Relaxed structures: amorphous Al0.9Ba0.1O1.45 on GaN

The learned potential PET-MAD made the insulator by melting and quenching. DFT then relaxed each cell, the stacks only partly.

A periodic stack with two interfaces, and hydrogen caps where the channel is cut (Al46Ba5Ga120H18N120O83), relaxed in r2SCAN:
392
Lattice="9.5674 5.5237 0 -9.5674 5.5237 0 0 0 47.2379" pbc="T T T"
Ga -1.569 2.768 0.021
Ga 1.585 2.814 0.028
Ga -0.031 0.018 0.064
Ga -4.806 2.792 0.075
Ga -3.193 5.478 0.124
Ga -0.081 5.562 0.082
Ga 3.141 5.535 0.163
N -3.187 1.852 0.599
N 3.157 1.855 0.611
N 4.751 4.575 0.627
N 7.908 4.665 0.638
N -3.257 7.345 0.602
N -0.126 7.433 0.589
N 3.141 7.402 0.64
N 1.596 10.115 0.577
N 0.016 1.873 0.682
N -4.832 4.624 0.691
N -1.597 4.581 0.725
N 1.511 4.619 0.721
Ga 0.004 1.849 2.608
Ga 3.19 1.843 2.573
Ga -4.795 4.609 2.615
Ga -1.589 4.596 2.638
Ga 1.577 4.598 2.635
Ga 4.791 4.593 2.581
Ga 7.96 4.609 2.572
Ga -3.194 7.371 2.568
Ga -0.021 7.385 2.553
Ga 3.176 7.379 2.592
Ga 6.385 7.358 2.57
Ga 1.602 10.12 2.556
N 0 0 3.237
N -4.784 2.762 3.237
N -1.595 2.762 3.237
N 1.595 2.762 3.237
N 4.784 2.762 3.237
N -6.378 5.524 3.237
N -3.189 5.524 3.237
N 0 5.524 3.237
N 3.189 5.524 3.237
N 6.378 5.524 3.237
N -1.595 8.286 3.237
N 1.595 8.286 3.237
Ga 0 0 5.194
Ga -4.784 2.762 5.194
Ga -1.595 2.762 5.194
Ga 1.595 2.762 5.194
Ga 4.784 2.762 5.194
Ga -6.378 5.524 5.194
Ga -3.189 5.524 5.194
Ga 0 5.524 5.194
Ga 3.189 5.524 5.194
Ga 6.378 5.524 5.194
Ga -1.595 8.286 5.194
Ga 1.595 8.286 5.194
N -3.189 1.841 5.835
N 0 1.841 5.835
N 3.189 1.841 5.835
N -7.973 4.603 5.835
N -4.784 4.603 5.835
N -1.595 4.603 5.835
N 1.595 4.603 5.835
N 4.784 4.603 5.835
N 7.973 4.603 5.835
N -3.189 7.365 5.835
N 0 7.365 5.835
N 3.189 7.365 5.835
Ga -3.189 1.841 7.792
Ga 0 1.841 7.792
Ga 3.189 1.841 7.792
Ga -7.973 4.603 7.792
Ga -4.784 4.603 7.792
Ga -1.595 4.603 7.792
Ga 1.595 4.603 7.792
Ga 4.784 4.603 7.792
Ga 7.973 4.603 7.792
Ga -3.189 7.365 7.792
Ga 0 7.365 7.792
Ga 3.189 7.365 7.792
N 0 0 8.432
N -4.784 2.762 8.432
N -1.595 2.762 8.432
N 1.595 2.762 8.432
N 4.784 2.762 8.432
N -6.378 5.524 8.432
N -3.189 5.524 8.432
N 0 5.524 8.432
N 3.189 5.524 8.432
N 6.378 5.524 8.432
N -1.595 8.286 8.432
N 1.595 8.286 8.432
Ga 0 0 10.389
Ga -4.784 2.762 10.389
Ga -1.595 2.762 10.389
Ga 1.595 2.762 10.389
Ga 4.784 2.762 10.389
Ga -6.378 5.524 10.389
Ga -3.189 5.524 10.389
Ga 0 5.524 10.389
Ga 3.189 5.524 10.389
Ga 6.378 5.524 10.389
Ga -1.595 8.286 10.389
Ga 1.595 8.286 10.389
N -3.189 1.841 11.029
N 0 1.841 11.029
N 3.189 1.841 11.029
N -7.973 4.603 11.029
N -4.784 4.603 11.029
N -1.595 4.603 11.029
N 1.595 4.603 11.029
N 4.784 4.603 11.029
N 7.973 4.603 11.029
N -3.189 7.365 11.029
N 0 7.365 11.029
N 3.189 7.365 11.029
H -3.189 1.841 12.049
H 0 1.841 12.049
H 3.189 1.841 12.049
H -7.973 4.603 12.049
H -1.595 4.603 12.049
H 4.784 4.603 12.049
H -3.189 7.365 12.049
H 0 7.365 12.049
H 3.189 7.365 12.049
H -3.189 1.841 16.009
H 0 1.841 16.009
H 3.189 1.841 16.009
H -7.973 4.603 16.009
H -1.595 4.603 16.009
H 4.784 4.603 16.009
H -3.189 7.365 16.009
H 0 7.365 16.009
H 3.189 7.365 16.009
N -3.189 1.841 17.029
N 0 1.841 17.029
N 3.189 1.841 17.029
N -7.973 4.603 17.029
N -4.784 4.603 17.029
N -1.595 4.603 17.029
N 1.595 4.603 17.029
N 4.784 4.603 17.029
N 7.973 4.603 17.029
N -3.189 7.365 17.029
N 0 7.365 17.029
N 3.189 7.365 17.029
Ga 0 0 17.669
Ga -4.784 2.762 17.669
Ga -1.595 2.762 17.669
Ga 1.595 2.762 17.669
Ga 4.784 2.762 17.669
Ga -6.378 5.524 17.669
Ga -3.189 5.524 17.669
Ga 0 5.524 17.669
Ga 3.189 5.524 17.669
Ga 6.378 5.524 17.669
Ga -1.595 8.286 17.669
Ga 1.595 8.286 17.669
N 0 0 19.626
N -4.784 2.762 19.626
N -1.595 2.762 19.626
N 1.595 2.762 19.626
N 4.784 2.762 19.626
N -6.378 5.524 19.626
N -3.189 5.524 19.626
N 0 5.524 19.626
N 3.189 5.524 19.626
N 6.378 5.524 19.626
N -1.595 8.286 19.626
N 1.595 8.286 19.626
Ga -3.189 1.841 20.266
Ga 0 1.841 20.266
Ga 3.189 1.841 20.266
Ga -7.973 4.603 20.266
Ga -4.784 4.603 20.266
Ga -1.595 4.603 20.266
Ga 1.595 4.603 20.266
Ga 4.784 4.603 20.266
Ga 7.973 4.603 20.266
Ga -3.189 7.365 20.266
Ga 0 7.365 20.266
Ga 3.189 7.365 20.266
N -3.189 1.841 22.223
N 0 1.841 22.223
N 3.189 1.841 22.223
N -7.973 4.603 22.223
N -4.784 4.603 22.223
N -1.595 4.603 22.223
N 1.595 4.603 22.223
N 4.784 4.603 22.223
N 7.973 4.603 22.223
N -3.189 7.365 22.223
N 0 7.365 22.223
N 3.189 7.365 22.223
Ga 0 0 22.863
Ga -4.784 2.762 22.863
Ga -1.595 2.762 22.863
Ga 1.595 2.762 22.863
Ga 4.784 2.762 22.863
Ga -6.378 5.524 22.863
Ga -3.189 5.524 22.863
Ga 0 5.524 22.863
Ga 3.189 5.524 22.863
Ga 6.378 5.524 22.863
Ga -1.595 8.286 22.863
Ga 1.595 8.286 22.863
N 0 0 24.82
N -4.784 2.762 24.82
N -1.595 2.762 24.82
N 1.595 2.762 24.82
N 4.784 2.762 24.82
N -6.378 5.524 24.82
N -3.189 5.524 24.82
N 0 5.524 24.82
N 3.189 5.524 24.82
N 6.378 5.524 24.82
N -1.595 8.286 24.82
N 1.595 8.286 24.82
Ga -4.782 4.607 25.441
Ga -1.584 4.629 25.432
Ga 4.782 4.599 25.429
Ga 3.181 7.373 25.449
Ga 6.362 7.364 25.443
Ga 0.03 1.823 25.485
Ga -7.966 4.603 25.505
Ga 1.602 4.601 25.453
Ga -6.37 7.367 25.469
Ga -3.181 7.359 25.473
Ga 0.009 7.356 25.508
Ga -1.58 10.124 25.463
N -4.743 4.611 27.344
N 4.827 4.599 27.347
N -3.178 1.874 27.45
N -1.509 4.626 27.38
N 1.68 4.587 27.362
N -3.138 7.323 27.431
N -6.323 7.375 27.414
N 3.193 7.391 27.371
N -1.532 10.124 27.378
N -7.924 4.619 27.472
N 0.039 7.32 27.491
N 0.065 1.831 27.556
Ga -1.552 2.797 27.772
Ga -4.821 2.808 28.038
Ga -6.299 5.53 28.033
Ga 3.263 5.548 27.956
Ga 6.423 5.508 27.986
Ga -4.707 8.305 28.001
Ga -1.562 8.281 28.043
Ga 1.697 2.81 28.123
Ga 0.116 5.442 28.143
Ga -3.141 5.462 28.071
Ga 1.624 8.296 28.116
Ga 0.026 10.989 28.232
O 0.359 4.799 29.848
O -3.104 4.86 29.79
O 6.345 5.362 29.756
O -5.83 5.8 29.839
O 3.166 5.764 29.771
O 4.263 8.555 29.813
O 2.294 2.954 29.921
O -4.516 8.34 29.897
O -1.625 8.451 29.904
O 1.484 8.283 30.001
O -0.002 10.707 30.024
Al -5.938 7.45 30.542
Al 6.426 3.8 30.558
Al -4.668 4.56 30.581
Al 2.004 4.671 30.658
Al 2.958 7.34 30.749
Al -0.042 9.08 30.709
O 1.705 6.24 31.654
Ba 6.944 6.966 31.698
Ba -1.186 5.754 31.849
O 4.105 7.534 32.071
O 6.671 4.479 32.151
O -5.894 7.086 32.216
O -4.294 4.796 32.26
O -0.468 8.606 32.33
O 2.763 4.061 32.394
O -3.034 7.377 32.55
Al -2.072 8.764 33.054
Al 2.231 5.567 33.155
Al -4.364 6.362 33.156
Al 2.987 2.576 33.513
O -1.455 3.771 33.673
Al 4.304 7.738 33.768
O 6.084 7.427 34.031
O 0.858 5.383 34.224
O 1.465 2.668 34.35
O 3.031 6.634 34.281
Al -3.117 3.861 34.477
O -5.293 7.254 34.537
Al 0.085 3.794 34.607
O -3.444 5.59 34.634
O -2.172 8.923 34.83
O -5.087 3.553 34.913
Al 1.712 6.561 35.527
Al 6.593 7.091 35.744
O 4.332 3.986 35.84
Al -4.421 6.376 35.886
Al 5.971 3.556 35.996
O 7.983 6.164 36.008
O -2.768 3.279 36.142
O 0.15 7.142 36.107
Al -1.372 7.904 36.085
O -0.15 3.733 36.326
O 2.437 8.131 36.419
O 4.985 6.849 36.521
O -3.093 7.449 36.591
Al 4.183 8.458 36.578
O 2.385 5.43 36.674
Ba 2.069 2.527 36.983
Al 4.292 5.296 37.032
O -5.64 5.955 37.041
O -0.723 9.082 37.287
Al -1.522 3.782 37.368
O 6.267 4.612 37.386
Al 7.973 5.155 37.398
Al 1.044 8.442 37.471
O -4.938 3.612 38.227
O -2.422 5.025 38.279
O 1.739 9.916 38.341
Al 1.893 5.541 38.355
Al -6.102 4.999 38.454
O -1.923 2.581 38.67
O 3.653 5.211 38.688
O 1.288 7.163 38.732
O 8.845 5.768 38.768
O 0.891 4.227 38.869
Al -3.284 3.733 39.163
Ba -2.283 7.39 39.49
Al 0.574 10.405 39.628
Al -0.853 1.665 39.935
O -6.145 5.826 39.936
O 4.574 2.951 40.12
Al 3.919 4.512 40.274
O 0.003 8.95 40.398
Al 0.909 7.454 40.489
O 0.795 0.821 40.574
Al 0.536 4.488 40.609
O -0.134 6.104 40.822
O -3.338 3.691 40.912
Al -5.328 6.985 40.93
O -0.57 3.157 41.006
O 2.316 4.687 41.044
O -3.738 6.326 41.148
O 7.484 6.65 41.075
O 4.655 5.745 41.294
O 2.343 7.472 41.489
Al -2.136 2.789 41.962
Al 6.25 5.858 42.026
Al -3.63 4.998 42.247
Al -7.937 6.204 42.155
Al 3.04 5.818 42.364
O -6.341 7.053 42.514
O -7.652 4.501 42.563
Al 3.059 8.687 42.607
O -4.981 3.986 43.018
O 6.647 4.442 42.958
O -2.108 4.27 43.087
O 6.336 7.278 43.143
O 0.395 1.383 43.155
O 1.572 5.269 43.446
O 4.009 4.445 43.465
O 3.509 7.164 43.564
Ba -0.474 9.566 43.647
O -4.035 6.114 43.705
Al -5.482 6.956 44.127
Al 5.67 4.128 44.413
Al 5.08 7.161 44.373
Al 2.625 4.138 44.481
Al -1.547 4.51 44.734
Al -4.57 4.622 44.69
Al 0.218 1.822 44.779
Al 1.303 6.334 44.813
O 4.446 2.841 45.239
O 1.656 2.82 45.317
O 1.215 7.999 45.311
O -1.106 2.9 45.399
O -0.267 5.59 45.408
O -5.936 5.654 45.352
O 5.607 5.737 45.364
O 0.009 0.273 45.529
O -4.747 2.984 45.479
O -2.489 8.954 45.477
O -3.016 4.897 45.626
O 2.613 5.462 45.671
Ga 4.742 2.745 47.147
Ga 6.305 5.534 47.12
Ga 1.511 8.282 47.125
Ga -1.775 8.391 47.087
Ga -6.389 5.547 47.185

A periodic stack with two interfaces, and hydrogen caps where the channel is cut (Al46Ba5Ga120H18N120O83), relaxed in r2SCAN:
392
Lattice="9.5674 5.5237 0 -9.5674 5.5237 0 0 0 47.4306" pbc="T T T"
Ga -9.513 5.552 0.015
Ga -4.717 2.813 0.072
Ga 1.637 2.794 0.07
Ga -4.738 8.304 0.12
Ga 1.605 8.311 0.108
Ga -6.341 5.542 0.16
N -1.56 10.138 0.548
N -1.536 4.63 0.595
N 1.641 4.639 0.606
N 4.839 4.626 0.635
N -3.129 7.362 0.635
N 0.066 1.845 0.688
N -3.126 1.861 0.652
N 3.223 1.872 0.704
N -7.945 4.632 0.709
N -4.726 4.649 0.67
N 0.018 7.375 0.67
N 3.227 7.432 0.665
Ga -3.174 1.838 2.584
Ga 0.005 1.842 2.611
Ga 3.188 1.851 2.637
Ga -7.977 4.606 2.633
Ga -4.769 4.607 2.619
Ga -1.581 4.607 2.559
Ga 1.597 4.615 2.572
Ga 4.794 4.615 2.583
Ga 7.971 4.606 2.553
Ga -3.175 7.36 2.596
Ga -0.004 7.36 2.598
Ga 3.194 7.374 2.605
N 0 0 3.237
N -4.784 2.762 3.237
N -1.595 2.762 3.237
N 1.595 2.762 3.237
N 4.784 2.762 3.237
N -6.378 5.524 3.237
N -3.189 5.524 3.237
N 0 5.524 3.237
N 3.189 5.524 3.237
N 6.378 5.524 3.237
N -1.595 8.286 3.237
N 1.595 8.286 3.237
Ga 0 0 5.194
Ga -4.784 2.762 5.194
Ga -1.595 2.762 5.194
Ga 1.595 2.762 5.194
Ga 4.784 2.762 5.194
Ga -6.378 5.524 5.194
Ga -3.189 5.524 5.194
Ga 0 5.524 5.194
Ga 3.189 5.524 5.194
Ga 6.378 5.524 5.194
Ga -1.595 8.286 5.194
Ga 1.595 8.286 5.194
N -3.189 1.841 5.835
N 0 1.841 5.835
N 3.189 1.841 5.835
N -7.973 4.603 5.835
N -4.784 4.603 5.835
N -1.595 4.603 5.835
N 1.595 4.603 5.835
N 4.784 4.603 5.835
N 7.973 4.603 5.835
N -3.189 7.365 5.835
N 0 7.365 5.835
N 3.189 7.365 5.835
Ga -3.189 1.841 7.791
Ga 0 1.841 7.791
Ga 3.189 1.841 7.791
Ga -7.973 4.603 7.791
Ga -4.784 4.603 7.791
Ga -1.595 4.603 7.791
Ga 1.595 4.603 7.791
Ga 4.784 4.603 7.791
Ga 7.973 4.603 7.791
Ga -3.189 7.365 7.791
Ga 0 7.365 7.791
Ga 3.189 7.365 7.791
N 0 0 8.432
N -4.784 2.762 8.432
N -1.595 2.762 8.432
N 1.595 2.762 8.432
N 4.784 2.762 8.432
N -6.378 5.524 8.432
N -3.189 5.524 8.432
N 0 5.524 8.432
N 3.189 5.524 8.432
N 6.378 5.524 8.432
N -1.595 8.286 8.432
N 1.595 8.286 8.432
Ga 0 0 10.389
Ga -4.784 2.762 10.389
Ga -1.595 2.762 10.389
Ga 1.595 2.762 10.389
Ga 4.784 2.762 10.389
Ga -6.378 5.524 10.389
Ga -3.189 5.524 10.389
Ga 0 5.524 10.389
Ga 3.189 5.524 10.389
Ga 6.378 5.524 10.389
Ga -1.595 8.286 10.389
Ga 1.595 8.286 10.389
N -3.189 1.841 11.029
N 0 1.841 11.029
N 3.189 1.841 11.029
N -7.973 4.603 11.029
N -4.784 4.603 11.029
N -1.595 4.603 11.029
N 1.595 4.603 11.029
N 4.784 4.603 11.029
N 7.973 4.603 11.029
N -3.189 7.365 11.029
N 0 7.365 11.029
N 3.189 7.365 11.029
H -3.189 1.841 12.049
H 0 1.841 12.049
H 3.189 1.841 12.049
H -7.973 4.603 12.049
H -1.595 4.603 12.049
H 4.784 4.603 12.049
H -3.189 7.365 12.049
H 0 7.365 12.049
H 3.189 7.365 12.049
H -3.189 1.841 16.009
H 0 1.841 16.009
H 3.189 1.841 16.009
H -7.973 4.603 16.009
H -1.595 4.603 16.009
H 4.784 4.603 16.009
H -3.189 7.365 16.009
H 0 7.365 16.009
H 3.189 7.365 16.009
N -3.189 1.841 17.029
N 0 1.841 17.029
N 3.189 1.841 17.029
N -7.973 4.603 17.029
N -4.784 4.603 17.029
N -1.595 4.603 17.029
N 1.595 4.603 17.029
N 4.784 4.603 17.029
N 7.973 4.603 17.029
N -3.189 7.365 17.029
N 0 7.365 17.029
N 3.189 7.365 17.029
Ga 0 0 17.669
Ga -4.784 2.762 17.669
Ga -1.595 2.762 17.669
Ga 1.595 2.762 17.669
Ga 4.784 2.762 17.669
Ga -6.378 5.524 17.669
Ga -3.189 5.524 17.669
Ga 0 5.524 17.669
Ga 3.189 5.524 17.669
Ga 6.378 5.524 17.669
Ga -1.595 8.286 17.669
Ga 1.595 8.286 17.669
N 0 0 19.626
N -4.784 2.762 19.626
N -1.595 2.762 19.626
N 1.595 2.762 19.626
N 4.784 2.762 19.626
N -6.378 5.524 19.626
N -3.189 5.524 19.626
N 0 5.524 19.626
N 3.189 5.524 19.626
N 6.378 5.524 19.626
N -1.595 8.286 19.626
N 1.595 8.286 19.626
Ga -3.189 1.841 20.266
Ga 0 1.841 20.266
Ga 3.189 1.841 20.266
Ga -7.973 4.603 20.266
Ga -4.784 4.603 20.266
Ga -1.595 4.603 20.266
Ga 1.595 4.603 20.266
Ga 4.784 4.603 20.266
Ga 7.973 4.603 20.266
Ga -3.189 7.365 20.266
Ga 0 7.365 20.266
Ga 3.189 7.365 20.266
N -3.189 1.841 22.223
N 0 1.841 22.223
N 3.189 1.841 22.223
N -7.973 4.603 22.223
N -4.784 4.603 22.223
N -1.595 4.603 22.223
N 1.595 4.603 22.223
N 4.784 4.603 22.223
N 7.973 4.603 22.223
N -3.189 7.365 22.223
N 0 7.365 22.223
N 3.189 7.365 22.223
Ga 0 0 22.863
Ga -4.784 2.762 22.863
Ga -1.595 2.762 22.863
Ga 1.595 2.762 22.863
Ga 4.784 2.762 22.863
Ga -6.378 5.524 22.863
Ga -3.189 5.524 22.863
Ga 0 5.524 22.863
Ga 3.189 5.524 22.863
Ga 6.378 5.524 22.863
Ga -1.595 8.286 22.863
Ga 1.595 8.286 22.863
N 0 0 24.82
N -4.784 2.762 24.82
N -1.595 2.762 24.82
N 1.595 2.762 24.82
N 4.784 2.762 24.82
N -6.378 5.524 24.82
N -3.189 5.524 24.82
N 0 5.524 24.82
N 3.189 5.524 24.82
N 6.378 5.524 24.82
N -1.595 8.286 24.82
N 1.595 8.286 24.82
Ga 3.191 1.844 25.425
Ga 1.583 4.611 25.422
Ga -3.201 7.354 25.436
Ga 3.188 7.372 25.43
Ga -3.178 1.836 25.476
Ga -0.022 1.825 25.512
Ga -4.792 4.601 25.485
Ga -1.604 4.586 25.505
Ga 4.793 4.603 25.484
Ga 7.97 4.611 25.481
Ga -0.001 7.357 25.468
Ga 1.572 10.127 25.451
N 3.159 1.833 27.346
N 1.537 4.617 27.329
N 7.925 4.58 27.423
N -3.262 7.31 27.353
N -0.035 7.343 27.435
N 6.377 7.33 27.396
N 3.164 7.368 27.354
N 1.501 10.101 27.381
N -0.045 1.776 27.504
N -1.665 4.544 27.461
N -4.868 4.577 27.481
N 4.766 4.584 27.474
Ga 1.547 2.77 27.9
Ga 3.139 5.523 27.928
Ga -1.669 8.232 27.943
Ga -6.504 5.528 27.971
Ga -4.824 8.244 28.028
Ga 4.792 8.222 27.995
Ga 1.565 8.274 27.995
Ga -3.241 5.494 28.076
Ga -0.083 5.49 28.086
Ga 6.363 5.532 28.14
Ga -0.07 10.965 28.194
Ga -1.637 2.704 28.257
O 1.888 3.119 29.684
O -7.234 5.942 29.694
O -2.11 8.223 29.725
O 2.858 5.806 29.755
O 4.847 7.78 29.817
O 1.984 8.527 29.817
O 0.026 5.322 29.873
O -3.416 5.691 29.904
O -4.985 7.917 29.905
O -1.791 2.401 30.023
O 6.595 5.519 29.993
O -0.174 10.303 30.06
Al 2.924 1.93 30.434
Al 1.564 4.747 30.364
Al 3.235 7.398 30.439
Al -1.908 9.771 30.6
Al -3.422 7.398 30.728
Al 1.635 10.097 30.674
Al 6.309 7.386 30.933
Al -4.188 4.77 31.266
O -5.951 4.51 31.381
O -3.304 3.446 31.88
O -2.831 8.806 31.905
O 1.742 4.45 31.996
O -4.08 6.376 32.138
O 3.255 7.497 32.131
O 2.753 1.9 32.157
O 5.757 6.434 32.473
O 1.311 9.968 32.465
Ba -0.795 3.706 32.763
Al 3.012 9.19 32.863
Al 2.848 3.678 33.076
Al -5.552 6.595 33.131
O -1.116 0.731 33.24
Al 4.246 6.799 33.585
Al -3.432 8.588 33.57
O 4.413 2.716 33.732
Al 0.28 10.831 33.679
O 3.572 5.169 33.937
Al 6.808 6.039 33.878
O -5.882 5.1 33.996
O 3.276 8.171 34.336
O 1.644 3.544 34.369
O 6.79 4.378 34.544
O -2.513 7.457 34.569
O 1.196 0.747 34.892
O 5.741 6.91 34.998
O -0.08 9.619 34.969
O -1.651 4.602 35.177
Al -6.041 3.972 35.428
Al 2.872 4.574 35.496
Al -1.501 8.713 35.518
Al 1.318 2.358 35.594
Al -2.22 6.148 35.707
Al -8.668 5.021 36.197
O -4.725 3.427 36.347
O -0.814 7.16 36.324
O 2.782 2.928 36.411
O 1.821 5.665 36.37
O -0.095 2.639 36.513
O -7.19 4.361 36.597
O 4.211 5.141 36.629
Al -1.328 3.808 36.724
Al 5.623 7.368 36.822
O -3.429 5.865 36.952
O -2.118 9.275 37.095
Al 5.732 4.412 37.157
Al 0.382 6.199 37.207
O -0.03 0.125 37.461
O -2.737 3.144 37.631
Al -4.076 4.399 37.603
O 6.512 5.978 37.559
Al 2.985 5.952 37.833
O -0.674 4.977 37.88
Al 3.475 2.93 38.012
Al 8.018 5.163 38.048
O 5.187 3.053 38.081
O 4.135 7.269 38.295
O 1.478 6.822 38.461
O -6.765 7.093 38.818
O 2.869 4.401 38.856
O -5.212 4.566 39.037
Ba 0.101 2.173 39.097
Ba -2.543 6.959 39.125
Al 3.944 8.385 39.7
O 8.239 5.175 39.751
Al -6.018 5.991 39.87
Al 1.231 7.104 40.156
O -0.348 7.813 40.226
Al 2.666 4.228 40.615
O 2.34 8.435 40.743
O -4.356 2.649 40.821
Al -1.156 9.277 40.763
O 1.838 5.722 41.017
O -2.803 8.777 41.05
O 1.504 2.982 41.12
O -4.818 6.529 41.108
O -7.185 5.761 41.23
O 4.022 3.836 41.653
Al -4.258 8.172 41.801
O -0.203 9.852 42.109
Al 1.674 1.646 42.181
Al 1.306 8.981 42.258
Al -4.317 2.76 42.495
Al -5.87 5.551 42.529
Ba 7.448 5.821 42.987
O -4.697 4.439 43.204
O 0.302 1.647 43.252
O 4.545 6.878 43.307
O -3.649 7.595 43.329
O 0.794 7.593 43.281
O -2.808 2.856 43.434
O -7.291 4.45 43.378
O -6.481 7.049 43.358
Ba 2.224 5.307 43.497
Al -3.536 4.01 44.54
Al 0.22 1.932 44.943
Al -3.201 7.273 44.895
Al 0.103 7.508 44.866
Al -7.86 4.678 44.991
Al 4.9 6.73 44.991
Al -6.273 7.254 45.064
O -3.167 5.523 45.481
O 6.303 5.774 45.498
O -1.614 7.952 45.496
O 0.339 0.21 45.57
O 1.819 2.608 45.597
O 0.327 5.921 45.551
O -1.084 2.782 45.665
O -4.456 2.9 45.664
O -6.499 5.6 45.726
O 3.51 5.921 45.674
O -4.744 7.861 45.727
O 1.205 8.672 45.741
Ga 0.058 5.554 47.31
Ga 6.415 5.566 47.307
Ga -1.518 2.766 47.41
Ga -3.131 5.518 47.412
Ga 3.243 5.58 47.414
Ga -1.543 8.279 47.404
